Relaxed point defects in PITe2Be4 (I-42m)

Each is one defect in a periodic cell, named by the atoms that it adds and removes. Nearby atoms may have rearranged, and its site needn't be the most stable one. Unless it was free, the lattice is the bulk crystal's, which may come from another functional.

One I vacancy (Be24I5P6Te12, charge +1), loosely relaxed in r2SCAN+rVV10:
47
Lattice="2.772 -8.3161 -5.4781 2.772 8.3161 -5.4781 8.3161 -2.772 5.4781" pbc="T T T"
Te 5.544 -2.759 -8.186
Te 8.299 0.01 -8.184
Te 5.556 2.75 -8.19
Be 7.352 -1.803 -6.96
Be 3.746 1.803 -6.96
Be 3.953 -3.981 -6.788
I 5.546 -5.564 -5.495
P 8.344 -2.805 -5.456
Be 7.134 -3.986 -4.186
Be 9.526 -1.6 -4.178
Be 3.952 3.979 -4.18
Be 3.931 -7.168 -4.15
Be 12.721 -3.922 -4.147
Be 3.739 -1.806 -4.01
Be 7.35 1.811 -4.015
Te 5.553 -2.757 -2.79
Te 2.79 0.01 -2.793
Te 8.291 -0.006 -2.785
Te 5.538 2.747 -2.78
Te 8.314 -5.552 -2.746
Te 11.111 -2.784 -2.708
Be 9.938 -9.929 -1.335
Be 6.743 -6.719 -1.309
Be 9.886 -4.373 -1.313
Be 4.369 -4.332 -1.317
Be 1.174 -1.148 -1.342
Be 6.683 -1.145 -1.346
Be 4.395 1.141 -1.345
Be 9.894 1.192 -1.33
Be 6.733 4.355 -1.332
I 8.32 -8.326 -0.011
P 11.059 -5.58 -0.035
P 5.574 -5.505 -0.04
I 2.774 -2.759 -0.01
I 8.318 -2.758 -0.028
P 0.008 -0.002 -0.008
P 5.543 0.002 -0.001
P 11.062 0.034 0.016
I 8.324 2.779 -0.012
Be 9.904 -6.736 1.321
Be 6.737 -4.343 1.303
Be 4.381 -1.151 1.334
Be 9.885 -1.173 1.291
Be 6.716 1.166 1.321
Te 8.316 -5.531 2.73
Te 5.555 -2.767 2.731
Te 8.318 -0.006 2.731

One P vacancy (Be24I6P5Te12, charge +3), loosely relaxed in r2SCAN+rVV10:
47
Lattice="2.772 -8.3161 -5.4781 2.772 8.3161 -5.4781 8.3161 -2.772 5.4781" pbc="T T T"
Te 5.583 -2.809 -8.202
Te 8.353 -0.045 -8.201
Te 5.504 2.805 -8.192
Be 3.927 -3.926 -6.756
Be 7.096 -1.55 -6.745
Be 3.987 1.543 -6.744
I 5.564 -5.532 -5.486
P 2.78 -2.738 -5.476
P 8.283 -2.748 -5.486
I 5.568 0.01 -5.492
P 2.774 2.717 -5.481
I 5.539 5.539 -5.461
Be 3.994 -1.591 -4.185
Be 7.17 1.622 -4.15
Be 7.178 -3.888 -4.11
Be 9.414 -1.625 -4.137
Be 3.901 3.852 -4.134
Be 4.432 -6.657 -3.752
Be 12.188 -4.436 -3.758
Te 2.814 0.045 -2.758
Te 11.042 2.728 -2.761
Te 8.272 5.489 -2.762
Te 8.325 -5.528 -2.736
Te 5.549 -2.753 -2.735
Te 11.049 -2.732 -2.724
Te 8.308 0.005 -2.742
Te 5.551 2.766 -2.74
Be 9.437 -9.441 -1.735
Be 1.652 -1.65 -1.734
Be 6.725 -6.667 -1.324
Be 4.42 -4.358 -1.325
Be 9.882 -4.362 -1.281
Be 6.716 -1.161 -1.325
Be 4.442 1.139 -1.328
Be 9.955 1.075 -1.343
Be 6.635 4.409 -1.327
I 8.322 -8.304 0.012
P 5.552 -5.534 -0.001
I 8.303 -2.776 0.015
P 5.569 -0.002 0.008
I 8.296 2.764 -0.037
Be 9.952 -6.691 1.29
Be 6.752 -4.341 1.26
Be 4.389 -1.154 1.285
Be 9.879 -1.228 1.264
Be 6.693 1.191 1.324
Te 8.368 0.029 2.72

One P vacancy (Be24I6P5Te12, charge -3), loosely relaxed in r2SCAN+rVV10:
47
Lattice="2.772 -8.3161 -5.4781 2.772 8.3161 -5.4781 8.3161 -2.772 5.4781" pbc="T T T"
Te 5.528 -2.717 -8.218
Te 8.33 -0.031 -8.106
Te 5.496 2.818 -8.13
Be 3.956 -3.864 -6.808
Be 7.168 -1.724 -6.784
Be 3.815 1.644 -6.806
P 8.261 2.677 -5.469
I 5.524 -5.575 -5.379
P 8.325 -2.816 -5.402
I 5.493 -0.025 -5.425
I 11.098 -0.043 -5.437
I 5.609 5.45 -5.419
Be 7.122 -3.97 -4.106
Be 3.882 -1.595 -4.099
Be 7.088 1.568 -4.098
Be 3.918 3.983 -4.086
Be 3.907 -7.111 -3.954
Be 9.471 -1.652 -4.047
Te 11.002 2.727 -2.777
Te 8.296 -5.566 -2.679
Te 5.493 -2.799 -2.693
Te 11.108 -2.778 -2.73
Te 2.659 -0.018 -2.691
Te 8.262 -0.028 -2.69
Te 5.482 2.731 -2.677
Te 8.262 5.496 -2.72
Be 9.945 -4.341 -1.327
Be 6.664 -1.197 -1.273
Be 4.3 1.101 -1.269
Be 9.849 1.203 -1.28
Be 6.757 -6.81 -1.205
Be 4.323 -4.391 -1.204
Be 6.709 4.297 -1.236
P 11.057 -5.545 0.032
I 8.25 -2.786 0.026
P 11.065 0.069 0.025
I 8.269 2.75 0.033
Be 0.426 -0.098 0.13
P 5.485 -0.042 0.054
Be 9.856 -6.738 1.323
Be 6.594 -4.476 1.343
Be 6.694 1.191 1.301
Be 4.298 -1.232 1.354
Be 9.955 -1.087 1.369
Te 8.298 0.043 2.75
Be 7.635 -2.126 3.619
Be 8.959 -3.664 3.814

One P vacancy (Be24I6P5Te12, charge +2, atomic moments summing to 0.3 μB), loosely relaxed in r2SCAN+rVV10:
47
Lattice="2.772 -8.3161 -5.4781 2.772 8.3161 -5.4781 8.3161 -2.772 5.4781" pbc="T T T"
Te 5.566 -2.786 -8.214
Te 8.334 -0.023 -8.216
Te 5.526 2.791 -8.211
Be 3.921 -3.919 -6.787
Be 7.117 -1.569 -6.772
Be 3.969 1.572 -6.772
I 5.537 -5.557 -5.485
P 2.776 -2.751 -5.478
P 8.294 -2.759 -5.488
I 5.556 0.006 -5.492
P 2.774 2.737 -5.48
I 5.514 5.559 -5.471
Be 3.965 -1.601 -4.167
Be 7.171 -3.899 -4.121
Be 9.441 -1.619 -4.145
Be 7.161 1.611 -4.15
Be 3.914 3.887 -4.141
Be 4.213 -6.873 -3.967
Be 12.409 -4.218 -3.965
Te 8.321 -5.535 -2.742
Te 5.544 -2.764 -2.736
Te 11.071 -2.747 -2.737
Te 2.794 0.024 -2.74
Te 8.317 0 -2.74
Te 5.546 2.768 -2.74
Te 11.062 2.753 -2.744
Te 8.299 5.516 -2.74
Be 9.667 -9.665 -1.505
Be 1.433 -1.431 -1.516
Be 6.708 -6.669 -1.34
Be 4.418 -4.38 -1.338
Be 9.903 -4.373 -1.305
Be 6.715 -1.164 -1.325
Be 4.417 1.15 -1.324
Be 9.947 1.109 -1.337
Be 6.663 4.399 -1.331
I 8.341 -8.33 0.001
P 5.551 -5.538 0.007
I 8.309 -2.772 0.005
P 5.561 -0.002 0.003
I 8.327 2.784 -0.022
Be 9.944 -6.691 1.309
Be 6.74 -4.35 1.291
Be 4.395 -1.151 1.31
Be 9.899 -1.203 1.294
Be 6.692 1.167 1.339
Te 8.345 0.01 2.737

One P vacancy (Be24I6P5Te12, charge -2, atomic moments summing to 0.5 μB), relaxed in r2SCAN+rVV10:
47
Lattice="2.772 -8.3161 -5.4781 2.772 8.3161 -5.4781 8.3161 -2.772 5.4781" pbc="T T T"
Te 5.523 -2.756 -8.216
Te 8.334 -0.044 -8.092
Te 5.513 2.786 -8.128
Be 3.969 -3.922 -6.807
Be 7.152 -1.743 -6.782
Be 3.824 1.613 -6.814
Be 2.993 -8.109 -5.462
P 8.258 2.714 -5.453
I 5.527 -5.588 -5.391
P 8.326 -2.826 -5.407
I 5.518 -0.037 -5.447
I 11.06 0 -5.409
I 5.549 5.516 -5.422
Be 7.136 -3.986 -4.108
Be 9.482 -1.663 -4.053
Be 3.925 -1.631 -4.15
Be 7.096 1.561 -4.104
Be 3.901 3.949 -4.076
Be 3.962 -7.151 -3.953
Te 11.127 -2.799 -2.751
Te 2.732 -0.014 -2.757
Te 8.303 -5.585 -2.683
Te 5.504 -2.809 -2.696
Te 8.274 -0.03 -2.696
Te 5.495 2.728 -2.686
Te 11.031 2.732 -2.745
Te 8.266 5.482 -2.724
Be 9.975 -4.373 -1.358
Be 6.66 -1.188 -1.289
Be 4.315 1.135 -1.261
Be 9.828 1.19 -1.255
Be 6.738 -6.785 -1.204
Be 4.298 -4.368 -1.211
Be 6.711 4.283 -1.232
P 11.07 -5.577 0.015
I 8.254 -2.801 0.017
P 5.484 -0.046 0.046
P 11.065 0.037 0.019
I 8.279 2.741 0.043
Be 9.89 -6.764 1.327
Be 6.63 -4.445 1.339
Be 9.927 -1.125 1.329
Be 6.697 1.158 1.305
Be 4.303 -1.221 1.359
Te 8.302 -0.022 2.745
Be 9.103 -3.667 3.861
Be 7.408 -1.96 3.887

One Te vacancy (Be24I6P6Te11, charge +2), loosely relaxed in r2SCAN+rVV10:
47
Lattice="2.772 -8.3161 -5.4781 2.772 8.3161 -5.4781 8.3161 -2.772 5.4781" pbc="T T T"
Te 5.557 -2.786 -8.218
Te 8.303 0.027 -8.188
Be 3.912 -3.94 -6.857
Be 7.152 -1.632 -6.824
Be 3.68 1.288 -6.482
I 5.491 -5.536 -5.467
P 8.312 -2.756 -5.476
P 2.798 -2.75 -5.518
I 5.532 0.04 -5.494
P 8.337 2.747 -5.452
P 2.766 2.8 -5.466
I 5.552 5.502 -5.498
Be 4.271 -7.411 -4.493
Be 12.722 -3.984 -4.159
Be 7.175 -3.923 -4.135
Be 3.892 -1.6 -4.129
Be 9.448 -1.593 -4.131
Be 7.146 1.64 -4.103
Be 3.95 3.9 -4.107
Te 8.329 -5.532 -2.759
Te 5.514 -2.787 -2.766
Te 11.122 -2.742 -2.788
Te 2.766 0.009 -2.742
Te 8.295 -0.003 -2.736
Te 11.108 2.734 -2.721
Te 5.55 2.777 -2.704
Te 8.322 5.549 -2.722
Be 6.721 -6.65 -1.363
Be 9.923 -4.352 -1.36
Be 1.169 -1.157 -1.375
Be 6.693 -1.159 -1.324
Be 4.397 1.146 -1.339
Be 9.889 1.137 -1.33
Be 6.717 4.388 -1.302
Be 4.643 -4.052 -0.988
I 8.355 -8.31 -0.008
I 8.317 -2.773 -0.018
P 5.535 -0.002 0
I 8.337 2.773 -0.015
P 11.073 5.517 -0.025
Be 9.601 -6.449 0.973
Be 6.724 -4.361 1.346
Be 9.907 -1.164 1.328
Be 6.714 1.173 1.3
Be 4.411 -1.144 1.359
Te 8.307 0.006 2.712
Be 7.197 -1.609 4.105

One Te vacancy (Be24I6P6Te11, charge -2), relaxed in r2SCAN+rVV10:
47
Lattice="2.772 -8.3161 -5.4781 2.772 8.3161 -5.4781 8.3161 -2.772 5.4781" pbc="T T T"
Te 5.517 -2.769 -8.189
Te 8.21 0.062 -8.184
Be 4.219 2.388 -7.578
Be 3.887 -3.937 -6.725
Be 7.106 -1.601 -6.702
I 11.005 -0.012 -5.551
P 3.112 2.784 -5.613
P 8.306 -2.823 -5.47
P 8.193 2.695 -5.527
I 5.529 -5.546 -5.444
I 5.575 -0.17 -5.363
P 2.715 -8.084 -5.311
Be 4.004 4.022 -4.185
Be 7.12 -3.964 -4.143
Be 12.641 -3.894 -4.134
Be 3.911 -1.747 -4.083
Be 9.484 -1.704 -4.135
Be 7.152 1.462 -4.144
Be 3.627 -6.865 -3.693
Te 8.357 -5.538 -2.705
Te 5.44 -2.972 -2.661
Te 11.201 -2.676 -2.653
Te 2.793 0.036 -2.743
Te 8.427 -0.041 -2.715
Te 5.589 2.781 -2.746
Be 10.741 0.813 -1.951
Be 4.212 -5.141 -1.764
Be 9.911 -9.857 -1.339
Be 6.71 -6.732 -1.305
Be 6.715 -1.229 -1.312
Be 4.419 1.18 -1.349
Be 6.741 4.338 -1.26
Be 10.008 -4.446 -1.204
Be 1.114 -0.938 -1.191
I 8.311 -2.764 -0.023
I 2.674 -2.629 -0.025
P 5.561 0.014 -0.007
I 8.291 2.832 0.009
P 10.973 -5.75 0.204
Be 6.526 -4.316 1.247
Be 10.173 -1.061 1.199
Be 4.267 -1.087 1.277
Be 6.762 1.218 1.292
Be 9.609 -6.997 1.753
Te 5.452 -2.685 2.719
Te 8.399 0.001 2.666
Te 8.179 -5.236 2.783

One Te vacancy (Be24I6P6Te11, charge +1, atomic moments summing to 0.3 μB), relaxed in r2SCAN+rVV10:
47
Lattice="2.772 -8.3161 -5.4781 2.772 8.3161 -5.4781 8.3161 -2.772 5.4781" pbc="T T T"
Te 5.557 -2.773 -8.224
Be 3.93 -3.937 -6.839
Be 7.152 -1.608 -6.817
Be 3.842 1.447 -6.639
I 5.498 -5.541 -5.464
P 2.789 -2.778 -5.498
P 8.311 -2.756 -5.476
I 5.533 0.044 -5.498
P 2.785 2.79 -5.479
P 8.315 2.756 -5.473
I 5.555 5.501 -5.504
Be 4.089 -7.231 -4.318
Be 12.717 -3.95 -4.16
Be 7.16 -3.925 -4.143
Be 3.909 -1.606 -4.15
Be 9.472 -1.597 -4.14
Be 7.152 1.626 -4.118
Be 3.951 3.922 -4.129
Te 8.329 -5.531 -2.757
Te 5.505 -2.8 -2.76
Te 11.126 -2.74 -2.764
Te 5.515 -8.274 -2.725
Te 2.767 0.001 -2.748
Te 8.305 -0.009 -2.733
Te 11.122 2.731 -2.734
Te 5.546 2.775 -2.715
Be 9.946 -9.918 -1.354
Be 1.154 -1.15 -1.361
Be 6.719 -6.668 -1.348
Be 9.937 -4.371 -1.341
Be 6.69 -1.174 -1.326
Be 9.913 1.147 -1.329
Be 4.38 1.153 -1.332
Be 6.712 4.39 -1.311
Be 4.478 -4.216 -1.153
I 8.356 -8.312 0.004
I 8.32 -2.779 -0.015
P 5.534 -0.004 -0.004
I 8.335 2.776 -0.007
Be 9.785 -6.628 1.159
Be 6.712 -4.378 1.335
Be 9.927 -1.162 1.316
Be 4.382 -1.148 1.34
Be 6.71 1.166 1.308
Te 5.542 -2.765 2.743
Te 8.317 0.004 2.715
P 8.31 -2.769 5.464

One Te vacancy (Be24I6P6Te11, charge -1, atomic moments summing to 0.4 μB), loosely relaxed in r2SCAN+rVV10:
47
Lattice="2.772 -8.3161 -5.4781 2.772 8.3161 -5.4781 8.3161 -2.772 5.4781" pbc="T T T"
Te 5.526 -2.766 -8.184
Te 8.25 0.025 -8.185
Be 4.052 2.541 -7.453
Be 3.896 -3.939 -6.772
Be 7.097 -1.598 -6.701
P 2.917 2.839 -5.582
P 8.305 -2.811 -5.459
P 13.8 -2.728 -5.483
I 5.571 -0.068 -5.463
I 11.022 -0.039 -5.531
P 8.221 2.747 -5.513
I 5.516 -5.574 -5.438
P 2.75 -2.949 -5.303
Be 4.063 -7.244 -4.307
Be 7.117 1.523 -4.174
Be 3.943 3.999 -4.159
Be 7.176 -3.928 -4.07
Be 12.665 -3.9 -4.11
Be 3.985 -1.671 -4.149
Be 9.511 -1.672 -4.134
Te 2.78 -0.008 -2.773
Te 5.537 2.764 -2.752
Te 8.272 5.556 -2.751
Te 8.368 -5.535 -2.692
Te 5.485 -2.872 -2.673
Te 11.196 -2.671 -2.668
Te 8.326 -0.028 -2.728
Be 9.888 -9.877 -1.363
Be 4.141 -4.52 -1.383
Be 1.113 -1.107 -1.354
Be 4.397 1.137 -1.356
Be 10.021 1.126 -1.414
Be 6.708 -6.699 -1.308
Be 6.694 -1.203 -1.316
Be 6.704 4.345 -1.294
Be 10.046 -4.439 -1.226
I 8.324 -2.781 -0.006
I 2.746 -2.724 -0.01
P 5.541 -0.002 0.003
I 8.28 2.797 0.012
Be 10.053 -1.129 1.207
Be 6.632 -4.388 1.285
Be 4.331 -1.145 1.313
Be 6.726 1.184 1.315
Be 10.05 -7.013 1.765
Te 8.294 -5.495 2.723
Te 8.367 -0.013 2.677

One Te vacancy (Be24I6P6Te11, charge -3, atomic moments summing to 0.4 μB), loosely relaxed in r2SCAN+rVV10:
47
Lattice="2.772 -8.3161 -5.4781 2.772 8.3161 -5.4781 8.3161 -2.772 5.4781" pbc="T T T"
Te 5.516 -2.761 -8.178
Te 8.216 -0.002 -8.179
Be 4.241 2.423 -7.506
Be 3.902 -3.948 -6.719
Be 7.132 -1.625 -6.695
P 8.147 2.7 -5.567
P 3.069 2.806 -5.587
I 5.622 -5.537 -5.514
P 8.323 -2.832 -5.456
I 11.014 -0.024 -5.541
I 5.577 -0.174 -5.37
P 2.747 -8.04 -5.273
Be 7.163 1.474 -4.165
Be 4.002 4.032 -4.18
Be 7.114 -3.958 -4.144
Be 12.672 -3.85 -4.101
Be 3.914 -1.747 -4.08
Be 9.5 -1.699 -4.134
Be 3.661 -6.802 -3.592
Te 5.608 2.784 -2.767
Te 8.338 -5.55 -2.705
Te 5.428 -2.967 -2.667
Te 2.789 0.037 -2.749
Te 8.426 -0.03 -2.724
Te 11.187 -2.681 -2.632
Be 4.193 -5.294 -1.925
Be 10.738 0.81 -1.947
Be 6.621 -6.697 -1.367
Be 4.416 1.214 -1.357
Be 9.913 -9.856 -1.302
Be 6.698 -1.226 -1.345
Be 6.75 4.341 -1.267
Be 10.004 -4.468 -1.205
Be 1.105 -0.91 -1.166
I 8.304 -2.763 -0.03
I 2.661 -2.61 -0.032
P 5.552 0.011 -0.022
I 8.295 2.832 0.011
P 10.977 -5.767 0.213
Be 6.497 -4.358 1.228
Be 10.153 -1.045 1.219
Be 4.265 -1.103 1.279
Be 6.748 1.215 1.285
Be 9.624 -7.018 1.803
Te 5.476 -2.698 2.713
Te 8.381 0.006 2.677
Te 8.179 -5.231 2.78

One interstitial I atom (Be24I7P6Te12, charge +1), loosely relaxed in r2SCAN+rVV10:
49
Lattice="2.772 -8.3161 -5.4781 2.772 8.3161 -5.4781 8.3161 -2.772 5.4781" pbc="T T T"
Te 5.552 -2.773 -8.21
Be 3.926 -4.002 -6.872
Be 7.359 -1.712 -6.949
Be 3.756 1.812 -6.925
I 6.22 0.192 -5.971
P 8.387 -2.815 -5.5
I 11.021 -0.05 -5.488
I 5.543 5.511 -5.493
I 5.53 -5.398 -5.385
P 13.77 -2.765 -5.434
Be 7.19 -3.917 -4.171
Be 3.954 -2.319 -4.238
Be 9.495 -1.623 -4.161
I 3.952 -0.034 -4.219
Be 7.255 1.646 -4.191
Be 3.914 3.954 -4.15
Be 3.908 -7.188 -4.12
Be 12.654 -3.942 -4.084
Te 5.684 -8.339 -2.903
Te 2.749 -5.522 -2.766
Te 8.314 -5.499 -2.761
Te 8.318 0 -2.773
Te 11.06 2.74 -2.764
Te 5.543 2.775 -2.772
Te 5.598 -2.864 -2.677
Te 11.081 -2.764 -2.683
Te 2.224 0.375 -2.171
Be 6.733 -6.694 -1.378
Be 6.675 -1.071 -1.418
Be 6.746 4.353 -1.359
Be 9.847 -9.904 -1.319
Be 4.398 -4.444 -1.31
Be 9.897 -4.369 -1.314
Be 9.83 1.222 -1.32
Be 4.313 1.338 -1.2
Be 1 -1.383 -1.14
P 10.931 -5.761 -0.112
P 5.544 0.055 -0.087
P 5.649 -5.496 -0.005
I 8.356 -2.738 0.01
P 10.989 0.086 0.018
I 8.304 2.804 -0.01
Be 4.477 -1.176 1.215
Be 9.819 -6.822 1.286
Be 6.785 -4.313 1.301
Be 9.688 -1.009 1.314
Be 6.643 1.261 1.258
Te 5.555 -2.772 2.691
Te 8.137 0.087 2.705

One interstitial I atom (Be24I7P6Te12, charge -1), loosely relaxed in r2SCAN+rVV10:
49
Lattice="2.772 -8.3161 -5.4781 2.772 8.3161 -5.4781 8.3161 -2.772 5.4781" pbc="T T T"
Te 8.351 0.027 -8.12
Te 5.766 -2.482 -7.716
Be 4.135 1.207 -7.004
Be 4.025 -3.853 -6.802
Be 7.194 -1.28 -6.423
P 2.804 -2.793 -5.465
I 5.523 5.501 -5.493
I 5.605 -5.519 -5.447
I 11.118 -0.02 -5.436
P 8.251 2.777 -5.39
P 8.277 -2.598 -5.305
I 5.589 0.103 -5.295
Be 3.854 3.637 -4.589
Be 4.085 -7.105 -4.16
Be 7.151 -3.881 -4.061
Be 3.94 -1.62 -4.125
Be 13.075 -3.928 -4.026
Be 9.544 -1.58 -4.022
Be 7.078 1.702 -4.008
Te 11.143 -3.004 -2.895
Te 2.826 -5.594 -2.764
Te 2.751 -0.016 -2.761
Te 5.291 2.869 -2.842
Te 5.508 -2.778 -2.68
Te 8.23 -5.557 -2.611
Te 8.28 0.037 -2.647
Te 8.293 5.517 -2.644
Be 10.183 0.891 -1.503
Be 9.974 -4.46 -1.352
Be 6.345 4.577 -1.373
Be 10 -9.916 -1.316
Be 4.343 -4.389 -1.272
Be 1.201 -1.187 -1.347
Be 6.663 -1.166 -1.253
Be 4.318 1.171 -1.321
Be 6.666 -6.683 -1.209
P 11.201 -0.538 -0.317
I 7.305 2.815 -0.167
I 8.255 -2.813 0
P 5.387 -0.086 0.032
P 0.153 0.067 -0.004
I 10.226 2.171 0.494
Be 9.913 -1.28 1.206
Be 9.968 -6.757 1.284
Be 6.673 -4.397 1.385
Be 4.329 -1.236 1.407
Be 6.507 1.132 1.356
Te 8.386 -5.585 2.647
Te 8.356 0.03 2.679

One interstitial P atom (Be24I6P7Te12, charge +1), loosely relaxed in r2SCAN+rVV10:
49
Lattice="2.772 -8.3161 -5.4781 2.772 8.3161 -5.4781 8.3161 -2.772 5.4781" pbc="T T T"
P 5.528 0.041 -10.915
Te 5.465 -2.693 -8.14
Be 4.772 1.259 -7.129
Be 7.136 -1.559 -6.772
Be 3.875 -3.882 -6.734
I 5.617 -5.492 -5.553
I 5.446 5.495 -5.452
P 8.245 -2.725 -5.446
I 5.624 -0.038 -5.396
I 11.007 0.028 -5.358
P 8.295 2.826 -5.436
Be 4.111 -7.129 -4.293
Be 9.349 -1.502 -4.155
Be 7.091 -3.867 -4.101
Be 12.692 -3.906 -4.144
Be 7.138 1.723 -4.091
Be 3.823 -1.593 -4.044
Be 3.884 4.003 -4.01
Te 3.048 -5.465 -2.966
Te 5.548 -8.294 -2.718
Te 8.234 -5.464 -2.661
Te 5.51 -2.677 -2.676
Te 10.916 -2.72 -2.657
Te 2.72 0.027 -2.654
Te 8.21 0.066 -2.698
Te 5.502 2.803 -2.705
Te 11.052 2.803 -2.686
Te 8.27 5.571 -2.667
Be 9.991 1.031 -1.448
Be 6.664 -6.673 -1.27
Be 4.395 -4.32 -1.288
Be 1.115 -1.172 -1.257
Be 6.651 -1.076 -1.26
P 11.42 -0.507 -1.334
Be 4.374 1.198 -1.295
Be 9.821 -9.894 -1.207
Be 9.801 -4.338 -1.182
Be 6.66 4.424 -1.242
P 11.032 -5.488 0.059
I 8.234 -2.718 0.097
P 5.513 0.066 0.071
I 8.168 2.975 0.117
P 10.601 0.231 0.462
Be 9.87 -6.665 1.363
Be 6.658 -4.346 1.405
Be 4.397 -1.126 1.4
Be 6.649 1.271 1.399
Be 9.63 -1.232 1.602
Te 8.143 0.074 2.916

One interstitial P atom (Be24I6P7Te12, charge +3), relaxed in r2SCAN+rVV10:
49
Lattice="2.772 -8.3161 -5.4781 2.772 8.3161 -5.4781 8.3161 -2.772 5.4781" pbc="T T T"
Te 5.557 -2.775 -8.232
Te 8.274 0.016 -8.23
Te 5.555 2.739 -8.221
Be 3.96 -3.864 -6.794
Be 7.117 -1.642 -6.757
Be 3.964 1.578 -6.792
I 5.535 -5.537 -5.482
P 8.315 -2.77 -5.46
I 5.577 -0.011 -5.489
I 11.073 -0.02 -5.458
P 2.796 2.753 -5.481
P 8.295 2.755 -5.46
I 5.516 5.476 -5.532
P 2.813 -2.777 -5.438
Be 3.92 -7.093 -4.228
Be 7.1 -3.919 -4.2
Be 12.733 -3.913 -4.113
Be 4.008 -1.592 -4.148
Be 9.466 -1.643 -4.103
Be 7.145 1.557 -4.142
Be 3.911 3.88 -4.103
P 8.342 -8.326 -3.196
Te 8.324 5.485 -2.767
Te 8.335 -5.516 -2.745
Te 5.567 -2.791 -2.701
Te 11.107 -2.782 -2.738
Te 2.812 -0.018 -2.704
Te 8.319 -0.019 -2.707
Te 5.56 2.754 -2.724
Be 4.402 -4.43 -1.354
Be 1.163 -1.181 -1.363
Be 9.981 1.11 -1.366
Be 9.939 -9.964 -1.267
Be 6.695 -6.706 -1.264
Be 10.04 -4.389 -1.304
Be 6.846 -1.3 -1.281
Be 4.305 1.265 -1.278
Be 6.635 4.383 -1.316
I 8.388 2.819 -0.064
I 8.367 -2.829 0.004
P 0.028 -0.038 -0.008
P 5.591 -0.004 -0.007
Be 4.17 -1.377 1.164
Be 6.955 1.377 1.156
Be 9.961 -6.719 1.337
Be 6.783 -4.434 1.258
Be 9.998 -1.254 1.266
Te 8.33 -5.567 2.72
Te 8.385 -0.043 2.726

One interstitial P atom (Be24I6P7Te12, charge -1), relaxed in r2SCAN+rVV10:
49
Lattice="2.772 -8.3161 -5.4781 2.772 8.3161 -5.4781 8.3161 -2.772 5.4781" pbc="T T T"
Te 8.271 -0.011 -8.255
Te 5.541 -2.795 -8.189
Be 3.977 -3.987 -6.763
Be 7.199 -1.607 -6.818
Be 3.938 1.656 -6.814
I 5.615 0.008 -5.564
I 5.702 -5.403 -5.484
P 2.777 -2.805 -5.479
P 8.37 -2.716 -5.462
P 12.96 -2.593 -4.88
Be 4.053 -1.62 -4.279
Be 7.194 -3.911 -4.195
Be 7.144 1.648 -4.156
Be 3.647 -7.398 -4.082
Be 9.498 -1.518 -4.147
Be 3.922 3.949 -4.143
Be 12.299 -4.195 -3.878
Te 2.96 0.015 -2.937
Te 5.58 -2.757 -2.762
Te 2.788 -5.515 -2.749
Te 8.289 -5.538 -2.723
Te 8.288 0.042 -2.72
Te 5.56 2.818 -2.739
Te 10.894 -2.753 -2.543
Be 1.55 -1.428 -1.602
Be 6.652 -6.698 -1.314
Be 4.373 -4.349 -1.338
Be 6.682 -1.141 -1.322
Be 4.382 1.214 -1.319
Be 9.932 1.179 -1.327
Be 6.733 4.436 -1.316
Be 9.816 -4.41 -1.208
P 0.907 0.171 -0.591
I 8.158 -8.177 -0.026
P 5.512 -5.514 -0.015
I 2.86 -2.833 -0.012
P 5.519 0.01 0.004
P 11.085 0.028 0.001
I 8.226 2.712 0.011
I 8.245 -2.766 0.074
Be 9.884 -6.764 1.276
Be 6.677 -4.375 1.33
Be 9.918 -1.123 1.337
Be 6.683 1.167 1.341
Be 4.391 -1.15 1.351
Te 8.317 -5.575 2.704
Te 8.299 0.03 2.747
Te 5.593 -2.768 2.769
Be 7.449 -1.842 4.089

One interstitial P atom (Be24I6P7Te12, charge -3), loosely relaxed in r2SCAN+rVV10:
49
Lattice="2.772 -8.3161 -5.4781 2.772 8.3161 -5.4781 8.3161 -2.772 5.4781" pbc="T T T"
Te 5.61 -2.709 -8.2
Be 7.193 -1.565 -6.783
Be 3.879 1.645 -6.799
Be 4.258 -3.875 -6.499
P 8.392 -2.747 -5.509
I 5.562 0.032 -5.469
I 5.69 -5.44 -5.356
P 2.974 -2.77 -5.363
P 2.829 2.825 -5.443
Be 12.727 -3.895 -4.188
Be 9.51 -1.582 -4.151
Be 7.177 1.647 -4.207
Be 3.968 4.023 -4.185
Be 3.968 -7.129 -4.136
Be 7.311 -3.941 -4.101
Be 3.971 -1.522 -4.038
Te 8.483 -5.741 -2.897
Te 2.581 0.105 -2.923
Te 8.29 0.022 -2.843
Te 5.585 2.87 -2.795
Te 5.571 -8.307 -2.738
Te 2.787 -5.539 -2.721
Te 11.12 -2.794 -2.734
Te 5.636 -2.74 -2.698
Te 11.075 2.727 -2.709
Be 4.053 1.375 -1.56
Be 1.108 -1.109 -1.453
Be 6.794 -6.696 -1.377
Be 10.116 -4.682 -1.39
Be 4.445 -4.367 -1.361
Be 6.86 4.499 -1.404
Be 10.063 -9.82 -1.325
Be 6.595 -0.953 -1.272
Be 9.169 0.409 -0.585
I 8.479 -3.442 -0.317
P 5.032 0.12 -0.328
P 5.576 -5.557 -0.056
I 2.768 -2.76 -0.069
I 8.403 3.005 -0.085
I 8.346 -8.301 0.009
P 0.064 0.029 0.001
P 7.702 -0.632 0.486
Be 6.443 0.893 0.992
Be 6.875 -4.427 1.21
Be 4.308 -1.116 1.178
Be 9.674 -0.874 1.309
Be 10.004 -6.578 1.417
Te 5.693 -2.629 2.571
Te 8.608 0.211 3.188
